Relaxed structures from a DFT study of interstitial Li at the threading screw (c-type) dislocation in GaN (P63mc)

They can include metastable forms and reference structures, such as a clean host or a free molecule. Learned potentials proposed many of the starting structures, and made any amorphous part.

The defect in the dipole's cell (Ga336LiN336, charge -1), relaxed in r2SCAN:
673
Lattice="17.5781 -19.2567 2.5678 20.6375 19.2567 -2.5087 0 0 10.3674" pbc="T T T"
N 16.97 10.525 -1.354
N 15.384 13.286 -1.426
N 23.317 10.561 -1.297
N 24.896 13.333 -1.285
N 20.147 10.542 -1.248
N 18.559 13.294 -1.206
N 21.726 13.32 -1.164
N 20.121 16.08 -0.959
N 23.292 16.095 -0.99
Ga 13.751 8.692 -0.932
Ga 26.525 8.731 -0.866
Ga 15.347 11.446 -0.825
Ga 15.346 5.946 -0.665
Ga 24.934 5.982 -0.658
Ga 16.943 8.697 -0.694
Ga 23.334 8.725 -0.658
Ga 24.925 11.48 -0.722
Ga 20.14 8.71 -0.599
Ga 18.541 11.448 -0.631
Ga 21.733 11.468 -0.598
Ga 16.941 14.19 -0.6
Ga 18.545 5.96 -0.512
Ga 21.74 5.974 -0.507
Ga 20.127 14.21 -0.471
Ga 23.319 14.224 -0.508
Ga 16.955 3.213 -0.329
Ga 20.149 3.224 -0.278
Ga 23.336 3.24 -0.341
Ga 18.512 16.957 -0.266
N 4.242 3.24 -0.245
Ga 21.699 16.967 -0.229
Ga 12.194 0.466 0.022
Ga 15.384 0.471 -0.007
Ga 18.567 0.473 0.004
Ga 21.735 0.483 0.009
Ga 24.872 0.509 -0.022
N 7.489 3.227 0.06
N 32.819 3.344 0.067
N 9.258 0.392 0.237
Ga 2.622 2.289 0.238
Ga 23.378 -2.268 0.367
Ga 5.82 2.286 0.357
Ga 34.405 2.291 0.413
Ga 13.824 -2.276 0.488
Li 30.311 0.439 0.522
N 9.049 5.943 0.498
N 31.225 6.013 0.539
Ga 26.555 -2.26 0.579
N 10.617 8.694 0.682
Ga 24.973 -5.03 0.762
N 8.945 -3.137 0.786
N 10.736 3.21 0.806
N 29.539 3.31 0.757
N 29.65 8.759 0.769
N 7.429 -5.916 0.932
Ga 12.242 -5.013 0.921
Ga 10.632 -2.236 0.946
Ga 9.046 2.385 0.872
Ga 7.389 5.029 0.872
Ga 32.897 5.104 0.909
Ga 31.294 2.509 1.02
N 12.22 5.938 0.964
N 28.029 6.019 0.962
N 13.792 8.687 1.024
Ga 28.142 -5.028 1.148
N 31.366 -3.177 1.077
Ga 8.984 7.773 1.142
N 26.471 8.757 1.087
N 15.393 11.428 1.129
Ga 10.649 -7.759 1.163
N 24.893 11.508 1.232
N 5.812 -3.158 1.322
N 15.372 5.915 1.291
N 24.898 5.963 1.296
N 16.965 8.679 1.26
N 23.312 8.725 1.296
N 18.558 11.451 1.322
Ga 29.739 -7.8 1.419
Ga 9.061 -4.976 1.376
N 13.799 3.135 1.435
N 26.488 3.186 1.362
Ga 10.581 5.021 1.386
Ga 29.677 5.109 1.396
N 18.553 5.929 1.443
N 21.73 5.947 1.447
N 20.14 8.7 1.354
N 21.726 11.479 1.355
N 16.986 14.204 1.353
N 23.307 14.257 1.446
Ga 7.477 -7.762 1.516
N 34.537 -3.203 1.483
Ga 29.713 -2.247 1.489
Ga 12.163 7.782 1.524
N 20.142 14.233 1.482
Ga 31.328 -5.039 1.627
N 16.972 3.164 1.628
N 23.33 3.186 1.616
Ga 28.099 7.84 1.58
Ga 13.757 10.53 1.624
N 7.159 -0.367 1.669
N 28.174 0.363 1.659
N 20.153 3.179 1.678
Ga 26.515 10.584 1.733
N 18.559 16.993 1.688
N 21.716 17.004 1.725
Ga 5.873 -5.025 1.793
N 4.161 -0.387 1.81
N 32.931 -0.419 1.821
Ga 26.528 5.066 1.845
Ga 15.347 7.778 1.828
Ga 15.37 13.25 1.808
Ga 7.393 -2.248 1.896
N 1.024 -0.407 1.853
N 36.082 -0.406 1.903
N 15.412 0.397 1.949
N 24.955 0.419 1.939
Ga 28.136 2.32 1.878
Ga 13.751 5.026 1.862
Ga 24.929 7.817 1.865
Ga 16.951 10.521 1.876
Ga 23.332 10.563 1.933
Ga 24.924 13.327 1.943
N 29.433 -0.342 1.999
N 12.249 0.292 1.977
N 18.586 0.42 1.959
N 21.767 0.427 1.966
Ga 18.546 7.787 1.991
Ga 21.74 7.803 2.004
Ga 20.142 10.541 1.982
Ga 18.548 13.276 2.023
Ga 32.917 -2.306 2.102
Ga 12.228 2.221 2.053
Ga 16.951 5.04 2.093
Ga 23.339 5.061 2.092
Ga 21.733 13.302 2.065
Ga 4.244 -2.276 2.191
N 2.613 2.354 2.194
Ga 20.147 5.05 2.162
Ga 23.318 16.061 2.237
N 15.382 -16.023 2.339
N 18.601 -16.021 2.262
N 17.016 -2.331 2.28
N 20.207 -2.323 2.257
N 23.407 -2.325 2.325
Ga 8.802 0.347 2.313
Ga 15.381 2.29 2.316
Ga 24.944 2.319 2.283
N 5.8 2.381 2.307
Ga 20.127 16.041 2.268
N 13.836 -2.354 2.439
Ga 18.565 2.302 2.395
Ga 21.755 2.31 2.394
N 34.409 2.372 2.381
N 17.002 -13.281 2.522
N 20.209 -13.284 2.518
N 18.615 -5.064 2.486
N 21.809 -5.065 2.525
N 18.61 -10.543 2.616
N 17.017 -7.798 2.64
N 20.212 -7.805 2.617
N 15.42 -5.07 2.593
N 26.637 -2.349 2.556
Ga 2.595 0.463 2.592
Ga 5.712 0.475 2.589
Ga 31.483 0.772 2.608
N 23.421 -13.294 2.692
N 13.817 -13.233 2.69
N 15.416 -10.524 2.704
N 21.813 -10.549 2.685
N 23.41 -7.807 2.746
N 25.005 -5.061 2.717
Ga 17.005 -0.448 2.7
Ga 20.181 -0.443 2.699
Ga 23.364 -0.433 2.718
Ga 26.553 -0.436 2.718
Ga 34.489 0.444 2.66
Ga 37.653 0.455 2.667
Ga 16.998 -16.973 2.814
N 13.816 -7.798 2.813
Ga 13.844 -0.453 2.756
N 8.961 2.273 2.829
N 7.419 5.058 2.826
N 25.012 -10.561 2.909
N 12.203 -10.51 2.942
N 12.232 -5.079 2.873
N 10.678 -2.414 2.905
N 32.877 5.178 2.865
N 26.598 -7.813 3.017
Ga 18.616 -3.196 2.978
Ga 21.802 -3.191 3.004
N 31.179 2.73 3.021
Ga 4.195 3.211 2.981
Ga 18.602 -14.221 3.072
N 10.608 -7.753 3.12
N 28.199 -5.078 3.106
Ga 15.444 -3.201 3.072
Ga 10.714 -0.528 3.111
N 9.029 7.76 3.099
Ga 15.414 -14.217 3.154
Ga 21.788 -14.222 3.152
Ga 20.199 -11.466 3.246
Ga 17.03 -5.95 3.211
Ga 20.208 -5.95 3.18
Ga 24.998 -3.175 3.161
Ga 17.016 -11.464 3.254
Ga 18.614 -8.708 3.264
Ga 21.795 -8.71 3.321
Ga 23.389 -5.948 3.298
N 9.008 -4.979 3.336
Ga 7.372 3.178 3.273
N 10.626 4.968 3.348
N 29.586 5.155 3.348
Ga 23.38 -11.472 3.401
Ga 13.841 -11.429 3.419
Ga 15.437 -8.699 3.359
N 29.785 -7.812 3.376
Ga 13.854 -5.96 3.397
Ga 12.302 -3.23 3.373
N 29.938 -2.483 3.441
Ga 32.912 3.326 3.372
Ga 24.972 -8.719 3.526
N 7.429 -7.738 3.473
N 12.204 7.745 3.482
N 28.05 7.85 3.537
Ga 12.24 -8.683 3.595
Ga 26.557 -5.961 3.576
N 31.42 -5.101 3.581
N 13.793 10.516 3.58
Ga 10.649 -11.429 3.726
Ga 10.654 -5.919 3.743
Ga 28.2 -3.239 3.657
Ga 8.977 5.921 3.722
N 26.481 10.59 3.689
Ga 28.15 -8.721 3.849
N 5.842 -4.971 3.751
N 27.981 2.294 3.823
N 13.796 4.983 3.819
N 26.459 5.06 3.803
Ga 31.283 5.986 3.756
N 15.379 7.757 3.783
N 24.894 7.812 3.82
N 16.971 10.524 3.829
N 15.386 13.284 3.76
Ga 9.06 -8.673 3.927
N 7.427 -2.165 3.855
N 18.556 7.774 3.944
Ga 10.572 8.692 3.91
N 20.146 10.543 3.935
N 23.314 10.566 3.887
N 24.893 13.34 3.899
Ga 29.755 -5.974 3.993
Ga 9.077 -3.156 3.991
N 33.012 -2.294 4.048
Ga 29.774 -0.648 3.996
N 12.241 2.179 3.997
Ga 10.561 3.136 3.998
Ga 29.616 3.33 3.988
N 16.968 5.01 4.047
N 23.306 5.04 4.045
N 21.728 7.792 3.957
Ga 29.698 8.746 3.996
N 18.56 13.295 3.975
N 21.725 13.322 4.02
N 4.253 -2.228 4.147
N 20.142 5.025 4.115
Ga 7.475 -5.917 4.16
N 24.878 2.285 4.236
Ga 12.153 5.928 4.191
Ga 28.082 6.031 4.211
N 20.123 16.079 4.224
N 23.292 16.098 4.194
Ga 31.408 -3.311 4.338
N 15.383 2.249 4.269
N 18.56 2.266 4.349
N 21.73 2.276 4.348
Ga 13.751 8.693 4.252
Ga 26.509 8.756 4.321
Ga 15.348 11.444 4.361
Ga 5.892 -3.169 4.547
N 31.359 0.419 4.536
N 2.644 0.504 4.545
N 5.846 0.537 4.521
Ga 15.345 5.947 4.518
Ga 24.919 5.993 4.526
Ga 16.943 8.697 4.49
Ga 23.328 8.73 4.526
Ga 24.919 11.489 4.463
N 34.525 0.495 4.615
N 37.68 0.495 4.621
Ga 26.511 3.259 4.588
Ga 20.138 8.712 4.584
Ga 18.54 11.448 4.552
Ga 21.73 11.47 4.586
Ga 16.943 14.19 4.582
Ga 34.538 -3.247 4.708
N 13.775 -0.502 4.711
N 16.976 -0.486 4.655
N 20.157 -0.48 4.653
N 23.311 -0.481 4.67
N 26.4 -0.488 4.674
Ga 13.742 3.2 4.657
Ga 18.543 5.961 4.672
Ga 21.735 5.976 4.677
Ga 20.127 14.21 4.713
Ga 23.317 14.227 4.676
N 16.997 -16.911 4.771
Ga 23.33 3.242 4.845
N 18.598 -3.221 4.932
Ga 7.501 -0.4 4.908
Ga 28.03 0.506 4.871
N 4.246 3.239 4.938
Ga 16.955 3.213 4.855
Ga 20.147 3.224 4.906
Ga 18.516 16.95 4.925
N 18.603 -14.171 5.026
N 15.392 -3.222 5.029
N 21.799 -3.224 4.96
Ga 32.921 -0.522 4.996
Ga 4.253 -0.447 5.044
Ga 21.699 16.967 4.956
N 15.407 -14.165 5.11
N 21.797 -14.168 5.105
N 20.209 -5.963 5.134
N 25.002 -3.23 5.12
Ga 1.054 -0.46 5.083
Ga 36.088 -0.477 5.134
N 10.461 -0.399 5.091
N 17.008 -11.433 5.208
N 20.206 -11.438 5.199
N 18.609 -8.698 5.217
N 17.007 -5.954 5.164
Ga 12.195 0.466 5.206
Ga 15.384 0.471 5.177
Ga 18.569 0.473 5.187
Ga 21.74 0.483 5.193
Ga 24.886 0.511 5.159
N 7.491 3.227 5.244
N 15.411 -8.68 5.312
N 21.81 -8.708 5.274
N 23.411 -5.972 5.253
N 12.166 -3.194 5.337
N 32.882 3.257 5.312
N 23.406 -11.455 5.354
N 13.818 -11.393 5.373
N 13.797 -5.946 5.353
N 9.259 0.392 5.421
Ga 2.628 2.288 5.422
Ga 18.592 -16.049 5.488
N 25.007 -8.731 5.481
N 26.604 -5.982 5.533
Ga 17.008 -2.278 5.509
Ga 20.195 -2.276 5.484
Ga 23.379 -2.266 5.549
Ga 5.823 2.286 5.541
Ga 15.402 -16.054 5.55
N 12.201 -8.674 5.551
N 28.22 -3.216 5.605
Ga 34.49 2.252 5.61
Ga 20.191 -13.296 5.748
N 10.608 -11.418 5.682
N 10.59 -5.916 5.702
Ga 18.613 -5.027 5.716
Ga 13.825 -2.275 5.672
N 9.049 5.94 5.681
N 31.239 5.979 5.716
Ga 17.014 -13.296 5.751
Ga 18.609 -10.539 5.847
N 28.196 -8.739 5.806
Ga 20.204 -7.785 5.848
Ga 15.428 -5.027 5.824
Ga 21.796 -5.03 5.754
Ga 26.555 -2.254 5.751
Ga 31.285 2.282 5.844
Ga 23.372 -13.307 5.919
Ga 13.861 -13.244 5.926
Ga 15.437 -10.519 5.938
Ga 21.79 -10.545 5.914
N 9.018 -8.672 5.883
Ga 17.024 -7.776 5.872
Ga 24.975 -5.028 5.944
N 29.588 3.223 5.929
N 10.616 8.687 5.865
Ga 13.836 -7.773 6.044
Ga 23.387 -7.792 5.975
N 29.795 -5.969 5.951
N 8.945 -3.133 5.97
N 10.737 3.209 5.99
N 29.658 8.744 5.953
Ga 24.974 -10.564 6.137
N 7.428 -5.909 6.117
Ga 12.243 -5.01 6.105
Ga 10.632 -2.234 6.13
Ga 9.047 2.385 6.056
Ga 7.389 5.027 6.056
Ga 32.893 5.052 6.105
N 12.22 5.936 6.148
Ga 12.242 -10.517 6.171
Ga 26.561 -7.802 6.243
N 28.068 5.978 6.166
N 13.792 8.683 6.207
Ga 10.65 -7.751 6.347
Ga 28.139 -5.039 6.327
N 31.4 -3.19 6.264
Ga 8.982 7.77 6.325
N 26.485 8.742 6.276
N 15.393 11.421 6.314
N 16.967 8.675 6.444
N 24.899 11.503 6.418
N 5.811 -3.155 6.506
N 26.509 3.167 6.549
N 15.372 5.913 6.475
N 24.908 5.955 6.481
N 20.144 8.695 6.537
N 23.317 8.72 6.48
N 18.564 11.44 6.505
N 21.729 11.477 6.54
N 16.999 14.174 6.531
Ga 29.741 -7.799 6.603
Ga 9.061 -4.972 6.56
Ga 29.707 -2.284 6.599
N 13.799 3.134 6.619
Ga 10.581 5.02 6.57
Ga 29.719 5.034 6.575
N 18.554 5.927 6.627
N 21.735 5.943 6.631
N 23.31 14.256 6.631
Ga 7.474 -7.754 6.7
N 34.548 -3.201 6.658
Ga 12.163 7.779 6.708
N 20.144 14.231 6.667
Ga 31.332 -5.042 6.83
N 28.212 0.349 6.838
N 16.973 3.163 6.812
N 23.337 3.181 6.802
Ga 28.115 7.815 6.766
Ga 13.757 10.526 6.807
N 7.159 -0.365 6.853
N 32.933 -0.414 6.942
N 20.156 3.177 6.862
Ga 26.522 10.575 6.918
N 18.554 16.99 6.879
N 21.715 17.005 6.91
Ga 5.872 -5.022 6.977
N 1.022 -0.407 7.038
N 4.161 -0.386 6.994
Ga 13.751 5.025 7.046
Ga 26.537 5.05 7.027
Ga 15.348 7.776 7.012
Ga 24.934 7.81 7.049
Ga 15.37 13.245 6.988
Ga 7.393 -2.246 7.08
N 36.074 -0.416 7.095
N 29.495 -0.346 7.124
N 15.412 0.396 7.132
N 18.587 0.42 7.143
N 21.769 0.425 7.149
N 24.962 0.41 7.121
Ga 28.161 2.29 7.056
Ga 16.953 10.518 7.06
Ga 23.336 10.559 7.117
Ga 24.927 13.324 7.127
N 12.249 0.291 7.161
Ga 12.228 2.22 7.237
Ga 18.548 7.785 7.175
Ga 21.744 7.799 7.189
Ga 20.147 10.535 7.167
Ga 18.556 13.262 7.207
Ga 21.735 13.301 7.249
Ga 32.93 -2.317 7.279
Ga 16.952 5.039 7.277
Ga 20.15 5.049 7.346
Ga 23.345 5.057 7.276
N 18.613 -16.019 7.444
Ga 4.244 -2.275 7.376
N 20.204 -2.324 7.44
N 2.616 2.354 7.378
Ga 23.318 16.061 7.421
N 15.41 -16.019 7.509
N 17.015 -2.332 7.464
N 23.399 -2.328 7.508
Ga 8.802 0.347 7.498
Ga 15.381 2.289 7.499
Ga 24.953 2.311 7.466
N 5.801 2.382 7.491
Ga 20.127 16.042 7.453
N 13.836 -2.355 7.623
Ga 18.567 2.301 7.579
Ga 21.758 2.308 7.578
N 34.456 2.337 7.57
N 17.005 -13.281 7.706
N 20.21 -13.284 7.702
N 18.612 -5.065 7.67
N 21.804 -5.066 7.708
N 26.618 -2.373 7.729
N 18.609 -10.544 7.8
N 17.014 -7.802 7.825
N 20.21 -7.806 7.801
N 15.419 -5.071 7.777
Ga 31.373 0.421 7.751
Ga 2.594 0.463 7.777
Ga 5.711 0.476 7.773
Ga 37.648 0.453 7.85
N 13.81 -13.26 7.882
N 23.42 -13.297 7.875
N 21.811 -10.551 7.868
N 15.412 -10.533 7.891
N 23.405 -7.813 7.929
N 24.994 -5.071 7.899
Ga 13.844 -0.454 7.939
Ga 26.555 -0.457 7.885
Ga 17.005 -0.449 7.884
Ga 20.182 -0.443 7.882
Ga 23.366 -0.437 7.901
Ga 34.472 0.429 7.856
N 31.26 2.327 7.888
Ga 17.018 -16.973 7.995
N 13.815 -7.802 7.998
N 8.962 2.273 8.013
N 7.418 5.057 8.01
N 32.85 5.087 8.048
N 25.008 -10.57 8.092
N 12.204 -10.521 8.128
N 12.232 -5.081 8.057
N 10.678 -2.415 8.09
N 26.585 -7.84 8.197
Ga 18.614 -3.197 8.162
Ga 21.796 -3.192 8.188
Ga 4.196 3.212 8.165
Ga 15.421 -14.224 8.34
Ga 18.605 -14.22 8.257
Ga 21.788 -14.224 8.336
N 10.61 -7.758 8.304
N 28.161 -5.152 8.279
Ga 15.443 -3.203 8.257
Ga 24.982 -3.184 8.344
Ga 10.715 -0.529 8.295
N 9.028 7.759 8.283
Ga 17.017 -11.466 8.439
Ga 20.198 -11.467 8.43
Ga 18.612 -8.709 8.448
Ga 17.028 -5.952 8.395
Ga 20.205 -5.951 8.364
Ga 15.433 -8.706 8.544
Ga 21.791 -8.712 8.504
Ga 23.379 -5.953 8.481
N 9.009 -4.982 8.52
N 29.834 -2.668 8.508
Ga 7.372 3.178 8.457
Ga 32.859 3.189 8.467
N 10.626 4.968 8.532
N 29.655 5.007 8.532
Ga 23.377 -11.477 8.585
Ga 13.836 -11.448 8.605
N 29.783 -7.824 8.559
Ga 13.853 -5.963 8.581
Ga 12.301 -3.232 8.557
Ga 24.961 -8.733 8.711
N 7.433 -7.744 8.658
N 12.204 7.745 8.666
N 28.074 7.798 8.719
Ga 12.24 -8.691 8.779
Ga 26.527 -5.998 8.765
N 31.414 -5.116 8.776
Ga 28.121 -3.33 8.83
N 13.792 10.516 8.764
Ga 10.653 -11.456 8.906
Ga 10.654 -5.923 8.927
N 5.844 -4.973 8.935
Ga 8.976 5.92 8.906
Ga 31.294 5.952 8.948
N 26.49 10.57 8.872
Ga 28.147 -8.728 9.032
N 7.427 -2.165 9.039
N 28.001 2.238 9.017
N 13.797 4.983 9.003
N 26.474 5.034 8.98
N 15.379 7.757 8.967
N 24.902 7.801 9.002
Ga 9.063 -8.684 9.11
Ga 29.593 -0.884 9.06
N 18.557 7.774 9.128
N 21.732 7.79 9.141
Ga 10.571 8.691 9.093
Ga 29.746 -5.986 9.176
Ga 9.077 -3.157 9.174
N 33.039 -2.374 9.211
N 12.24 2.178 9.181
Ga 10.561 3.136 9.182
Ga 29.705 3.159 9.168
N 16.969 5.01 9.231
N 23.314 5.037 9.229
Ga 29.704 8.729 9.181
Ga 7.476 -5.922 9.344
N 4.253 -2.228 9.331
N 20.145 5.025 9.299
N 24.888 2.278 9.418
Ga 12.153 5.928 9.375
Ga 28.12 5.964 9.38
Ga 31.375 -3.295 9.497
N 31.273 -0.166 9.498
N 15.384 2.248 9.453
N 18.561 2.266 9.533
N 21.733 2.275 9.532
Ga 5.892 -3.17 9.731
N 2.637 0.504 9.729
N 5.843 0.537 9.706
N 16.975 -0.487 9.838
N 20.154 -0.481 9.836
N 26.364 -0.512 9.849
N 34.462 0.489 9.811
N 37.661 0.496 9.804
Ga 13.743 3.2 9.841
Ga 26.53 3.243 9.773
Ga 34.547 -3.284 9.892
N 13.775 -0.503 9.895
N 23.303 -0.484 9.853
N 17.005 -16.913 9.954
Ga 27.977 0.464 10.037
N 18.597 -3.223 10.116
N 21.797 -3.226 10.145
Ga 7.5 -0.4 10.091
N 18.602 -14.173 10.211
N 15.391 -3.224 10.213
Ga 32.9 -0.583 10.213
Ga 4.248 -0.446 10.227
N 15.405 -14.178 10.295
N 21.797 -14.168 10.289
N 17.004 -5.959 10.349
N 20.207 -5.964 10.318
N 25 -3.234 10.306
Ga 1.042 -0.458 10.265
Ga 36.06 -0.469 10.314
N 10.46 -0.4 10.275
N 17.005 -11.437 10.392
N 20.205 -11.439 10.383
N 18.607 -8.7 10.401
N 23.409 -5.974 10.437
N 23.405 -11.455 10.539
N 15.405 -8.692 10.497
N 21.809 -8.709 10.458
N 13.795 -5.951 10.538
N 12.165 -3.196 10.521
N 13.806 -11.428 10.557
Ga 15.411 -16.063 10.748
Ga 18.594 -16.05 10.673
N 12.199 -8.688 10.735
N 25.006 -8.732 10.667
N 26.602 -5.984 10.724
Ga 17.007 -2.279 10.693
Ga 20.194 -2.277 10.668
N 28.221 -3.213 10.795
Ga 17.008 -13.3 10.935
Ga 20.189 -13.297 10.931
N 10.608 -11.453 10.863
N 10.59 -5.923 10.886
Ga 18.611 -5.03 10.9
Ga 21.795 -5.031 10.938
Ga 18.606 -10.542 11.031
N 28.194 -8.741 10.99
Ga 20.203 -7.787 11.032
Ga 15.426 -5.03 11.007
Ga 13.834 -13.291 11.105
Ga 23.372 -13.306 11.103
Ga 15.426 -10.535 11.12
Ga 21.789 -10.546 11.098
N 9.02 -8.688 11.066
Ga 17.02 -7.783 11.055
N 29.787 -5.973 11.134
Ga 13.833 -7.78 11.228
Ga 23.386 -7.793 11.159
Ga 24.974 -10.564 11.322
Ga 12.239 -10.533 11.353
Ga 26.561 -7.801 11.43
